Relaxed structures: P42/mnm MgF2(100) on P2/c YTaO4(010)

4 cells of MgF2(100) on 2 of YTaO4(010), with [011] along [001]; the film is strained by +0.5% and −3.7% in the plane and +2.1% along its normal. The learned potential PET-MAD placed the film on the substrate, for up to three pairs of terminations. DFT then relaxed up to 6 Å on each side of the interface, with the rest of the substrate held and the rest of the film rigid, and the same atoms of each slab alone.

The interface (64 F, 32 Mg, 64 O, 16 Ta and 16 Y atoms), relaxed in r2SCAN+rVV10:
192
Lattice="0.6015 5.2583 0 -10.2164 0 0 0 0 53.76" pbc="T T F"
O -6.535 0.232 6.91
O -1.427 0.232 6.91
O -8.489 2.405 6.909
O -3.381 2.405 6.909
Y -4.659 3.946 7.865
Y 0.45 3.946 7.865
Ta -7.515 1.316 8.023
Ta -2.406 1.316 8.023
O -8.877 0.078 8.768
O -3.769 0.078 8.768
O -6.148 2.553 8.77
O -1.04 2.553 8.77
O -8.536 2.687 9.573
O -3.428 2.687 9.573
O -5.889 5.2 9.574
O -0.78 5.2 9.574
Ta -7.212 3.943 10.268
Ta -2.104 3.943 10.268
Y -4.958 1.315 10.622
Y 0.15 1.315 10.622
O -6.039 3.128 11.456
O -0.931 3.128 11.456
O -8.385 4.76 11.454
O -3.277 4.76 11.454
O -6.33 0.522 12.359
O -1.222 0.522 12.359
O -8.694 2.107 12.359
O -3.585 2.107 12.359
Y -4.657 3.944 13.186
Y 0.451 3.944 13.186
Ta -7.512 1.315 13.572
Ta -2.404 1.315 13.572
O -8.843 0.04 14.293
O -3.735 0.04 14.293
O -6.181 2.59 14.293
O -1.073 2.59 14.293
O -8.543 2.669 14.968
O -3.434 2.669 14.968
O -5.88 5.219 14.968
O -0.772 5.219 14.968
Ta -7.211 3.944 15.689
Ta -2.103 3.944 15.689
Y -4.958 1.315 16.075
Y 0.15 1.315 16.075
O -6.03 3.151 16.902
O -0.921 3.151 16.902
O -8.393 4.736 16.902
O -3.285 4.736 16.902
O -6.33 0.522 17.79
O -1.222 0.522 17.79
O -8.694 2.107 17.79
O -3.585 2.107 17.79
Y -4.657 3.944 18.617
Y 0.451 3.944 18.617
Ta -7.512 1.315 19.004
Ta -2.404 1.315 19.004
O -8.843 0.04 19.725
O -3.735 0.04 19.725
O -6.181 2.59 19.725
O -1.073 2.59 19.725
O -8.543 2.669 20.399
O -3.434 2.669 20.399
O -5.88 5.219 20.399
O -0.772 5.219 20.399
Ta -7.211 3.944 21.12
Ta -2.103 3.944 21.12
Y -4.958 1.315 21.507
Y 0.15 1.315 21.507
O -6.03 3.151 22.334
O -0.921 3.151 22.334
O -8.393 4.736 22.334
O -3.285 4.736 22.334
O -6.35 0.5 23.24
O -1.223 0.536 23.179
O -8.679 2.118 23.214
O -3.586 2.104 23.208
Y -9.742 3.971 24.044
Y -4.688 3.914 24.056
Ta -7.528 1.315 24.44
Ta -2.393 1.311 24.407
O -3.753 0.045 25.128
O -8.878 0.121 25.206
O -6.171 2.525 25.179
O -1.046 2.565 25.161
O -0.761 5.19 25.728
O -3.418 2.646 25.805
O -8.551 2.776 25.799
O -5.906 5.135 25.86
Ta -2.104 3.964 26.497
Ta -7.229 3.926 26.675
Y -4.953 1.222 26.831
Y 0.128 1.4 26.864
O -3.272 4.661 27.732
O -6.116 3.025 27.812
O -1.063 3.229 27.894
O -8.298 4.875 27.919
F -1.263 0.613 28.269
F -8.76 2.219 28.396
F -6.261 0.627 28.619
F -3.794 1.964 28.581
Mg 0.086 4.45 29.295
Mg -2.721 3.386 29.374
Mg -8.065 0.743 29.466
Mg -5.474 2.2 29.621
F -1.667 4.675 30.34
F -9.809 0.647 30.374
F -4.412 3.613 30.372
F -7.15 2.111 30.525
F -2.017 2.127 30.773
F -9.525 3.358 30.785
F -6.838 4.729 30.831
F -4.738 0.938 30.938
Mg -2.955 0.679 31.739
Mg -0.283 1.952 31.738
Mg -7.819 3.346 31.839
Mg -5.086 4.707 31.818
F -1.229 0.537 32.686
F -8.764 1.867 32.716
F -6.027 3.22 32.719
F -3.321 4.51 32.699
F -6.353 0.578 33.239
F -3.615 1.863 33.227
F -0.918 3.171 33.205
F -8.447 4.509 33.239
Mg -8.098 0.71 34.147
Mg -5.393 2.025 34.147
Mg -2.688 3.339 34.147
Mg 0.016 4.654 34.147
F -9.862 0.862 35.048
F -7.157 2.177 35.048
F -4.453 3.491 35.048
F -1.748 4.806 35.048
F -4.753 0.864 35.589
F -2.049 2.179 35.589
F -9.561 3.493 35.589
F -6.856 4.808 35.589
Mg -2.989 0.71 36.488
Mg -0.284 2.025 36.488
Mg -7.796 3.339 36.488
Mg -5.092 4.654 36.488
F -1.225 0.558 37.388
F -8.737 1.872 37.388
F -6.032 3.187 37.388
F -3.328 4.502 37.388
F -6.332 0.557 37.929
F -3.628 1.872 37.929
F -0.923 3.186 37.929
F -8.435 4.501 37.929
Mg -8.098 0.71 38.828
Mg -5.393 2.025 38.828
Mg -2.688 3.339 38.828
Mg 0.016 4.654 38.828
F -9.862 0.862 39.728
F -7.157 2.177 39.728
F -4.453 3.491 39.728
F -1.748 4.806 39.728
F -4.753 0.864 40.27
F -2.049 2.179 40.27
F -9.561 3.493 40.27
F -6.856 4.808 40.27
Mg -2.989 0.71 41.169
Mg -0.284 2.025 41.169
Mg -7.796 3.339 41.169
Mg -5.092 4.654 41.169
F -1.213 0.53 42.049
F -8.725 1.844 42.049
F -6.021 3.159 42.049
F -3.316 4.474 42.049
F -6.32 0.523 42.656
F -3.616 1.838 42.656
F -0.911 3.153 42.656
F -8.423 4.467 42.656
Mg -8.1 0.714 43.524
Mg -5.395 2.029 43.524
Mg -2.691 3.343 43.524
Mg 0.014 4.658 43.524
F -9.891 0.929 44.373
F -7.187 2.244 44.373
F -4.482 3.558 44.373
F -1.778 4.873 44.373
F -4.811 0.973 45.078
F -2.107 2.287 45.078
F -9.618 3.602 45.078
F -6.914 4.917 45.078
Mg -2.973 0.66 45.9
Mg -0.268 1.975 45.9
Mg -7.78 3.289 45.9
Mg -5.076 4.604 45.9
F -1.339 0.744 46.869
F -8.851 2.059 46.869
F -6.147 3.373 46.869
F -3.442 4.688 46.869

The strained slab of P42/mnm MgF2(100) alone (64 F and 32 Mg atoms), relaxed in r2SCAN+rVV10:
96
Lattice="0.6015 5.2583 0 -10.2164 0 0 0 0 32" pbc="T T F"
F -6.442 0.732 6.808
F -3.738 2.046 6.808
F -1.034 3.361 6.808
F -8.546 4.676 6.808
Mg -8.084 0.663 7.755
Mg -5.379 1.978 7.755
Mg -2.675 3.292 7.755
Mg 0.03 4.607 7.755
F -9.923 0.975 8.578
F -7.218 2.289 8.578
F -4.514 3.604 8.578
F -1.809 4.918 8.578
F -4.787 0.932 9.282
F -2.082 2.247 9.282
F -9.594 3.561 9.282
F -6.89 4.876 9.282
Mg -2.996 0.718 10.125
Mg -0.292 2.033 10.125
Mg -7.804 3.347 10.125
Mg -5.099 4.662 10.125
F -1.217 0.528 10.999
F -8.729 1.842 10.999
F -6.025 3.157 10.999
F -3.32 4.471 10.999
F -6.324 0.531 11.611
F -3.619 1.845 11.611
F -0.915 3.16 11.611
F -8.427 4.475 11.611
Mg -8.1 0.712 12.488
Mg -5.395 2.027 12.488
Mg -2.691 3.342 12.488
Mg 0.014 4.656 12.488
F -9.864 0.865 13.389
F -7.16 2.179 13.389
F -4.455 3.494 13.389
F -1.75 4.808 13.389
F -4.755 0.866 13.93
F -2.051 2.181 13.93
F -9.563 3.496 13.93
F -6.859 4.81 13.93
Mg -2.991 0.713 14.829
Mg -0.286 2.027 14.829
Mg -7.798 3.342 14.829
Mg -5.094 4.656 14.829
F -1.227 0.56 15.729
F -8.739 1.875 15.729
F -6.035 3.189 15.729
F -3.33 4.504 15.729
F -6.335 0.559 16.27
F -3.63 1.874 16.27
F -0.926 3.188 16.27
F -8.438 4.503 16.27
Mg -8.1 0.712 17.169
Mg -5.395 2.027 17.169
Mg -2.691 3.342 17.169
Mg 0.014 4.656 17.169
F -9.864 0.865 18.07
F -7.16 2.179 18.07
F -4.455 3.494 18.07
F -1.75 4.808 18.07
F -4.755 0.866 18.611
F -2.051 2.181 18.611
F -9.563 3.496 18.611
F -6.859 4.81 18.611
Mg -2.991 0.713 19.51
Mg -0.286 2.027 19.51
Mg -7.798 3.342 19.51
Mg -5.094 4.656 19.51
F -1.216 0.532 20.39
F -8.728 1.847 20.39
F -6.023 3.161 20.39
F -3.319 4.476 20.39
F -6.322 0.526 20.997
F -3.618 1.841 20.997
F -0.913 3.155 20.997
F -8.425 4.47 20.997
Mg -8.102 0.716 21.865
Mg -5.397 2.031 21.865
Mg -2.693 3.345 21.865
Mg 0.011 4.66 21.865
F -9.893 0.932 22.715
F -7.189 2.246 22.715
F -4.484 3.561 22.715
F -1.78 4.875 22.715
F -4.813 0.975 23.419
F -2.109 2.29 23.419
F -9.621 3.604 23.419
F -6.916 4.919 23.419
Mg -2.975 0.663 24.241
Mg -0.27 1.977 24.241
Mg -7.782 3.292 24.241
Mg -5.078 4.606 24.241
F -1.341 0.747 25.21
F -8.853 2.061 25.21
F -6.149 3.376 25.21
F -3.445 4.69 25.21
